Computed properties of RbHCl2 (I4/mcm)

This crystal was modelled from KHBr2 (I4/mcm; itself a constructed crystal) by replacing Br by Cl, then replacing K by Rb.

Method
Structure relaxed by r2SCAN in our DFT code. Also run on that structure: the hybrid HSE06 (our DFT code) and RPA@r2SCAN (VASP). Relaxed separately: PBEsol (VASP).

Computing times, on virtual CPUs of a shared AMD EPYC server
Method | k-points | One run
r2SCAN (our DFT code) | 5×5×5 | 22 s on 1 CPU
PBEsol (VASP) | 5×5×5 | not given
r2SCAN-L (VASP) | 5×5×5 | not given
r2SCAN+D4 (our DFT code) | 5×5×5 | 9.9 s on 1 CPU
DD-r2SCANH (VASP) | 3×3×3 | not given
HSE06 (our DFT code) | 3×3×3 | 21 s on 1 CPU
RPA@r2SCAN (VASP) | n/a | not given
HSE06+BSE (VASP) | 4×4×4 | not given
One run is the wall time to compute the 8-atom cell from scratch, at fixed geometry with those k-points, plus any analysis of its bands, orbitals and charges, which differs between methods. One run of DD-r2SCANH (VASP) leaves out the run for its permittivity. The time of a method with +BSE in its name includes its semilocal bands and screening, but not the run whose gap it borrows. The RPA's time for a cell covers about twenty starts of its program, on the primitive cell and several k-meshes, which count as one run.

The RPA's numerical error is about 5 meV per atom in a crystal with a clear gap and 15 in one without, or at times three times that, so it doesn't resolve smaller differences.

Structure
Tetragonal, I4/mcm (No. 140), with a = 7.106 Å, c = 8.326 Å
H 4d (0, 1/2, 0)
Rb 4a (0, 0, 1/4)
Cl 8h (0.155, 0.345, 0)

Rb has 8 Cl at 3.40 Å.

Stability
At 0 K, r2SCAN finds no imaginary vibration at the zone centre.

Properties
Property | Method and value
Band gap (eV) | r2SCAN gives 6.15, HSE06 gives 6.74, PBEsol gives 5.38
Formation energy (eV/atom) | r2SCAN gives −1.453, PBEsol gives −1.336, RPA@r2SCAN gives −1.405
Volume per atom (Å³) | r2SCAN gives 26.27, PBEsol gives 25.64
Mean static permittivity | r2SCAN gives 7.7, PBEsol gives 7.3
Bulk modulus (GPa) | PBEsol gives 14
Harmonic-mean electron mass (m_e) | r2SCAN gives 0.430, PBEsol gives 0.414
Mean electronic permittivity | r2SCAN gives 2.41, PBEsol gives 2.56
Shear modulus (GPa) | PBEsol gives 7

In r2SCAN the valence edge is mainly Cl p; the conduction edge is mainly Rb s and Cl s. The hybrid DD-r2SCANH in the program VASP disagrees on the band gap, giving 8.90 eV. Local-orbital LDA in the program CP2K disagrees on the volume per atom, giving 23.75 Å³. Excitons were added by the Bethe-Salpeter equation (HSE06+BSE, in VASP), on PBEsol bands moved rigidly to the gap of HSE06. In tests, such excitons' binding energies lay up to 35% above those of published calculations. The ions are held still. In a polar crystal their screening weakens the real binding, at times severalfold if it is well under 1 eV. The equation's k-mesh and limited bands can put its refractive index 5% off, or 10% near the absorption edge. HSE06's gap is often 1 to 3 eV too narrow in a wide-gap crystal, and about 1 eV in a thin film, which puts the excitons too low by as much, and an index up to 15% too high. In HSE06+BSE, the lowest direct exciton's binding energy is 0.99 eV, the lowest bright exciton's energy is 5.75 eV and the mean refractive index at 589 nm is 1.76. The binding energy counts from the smallest direct gap, and that exciton is bright.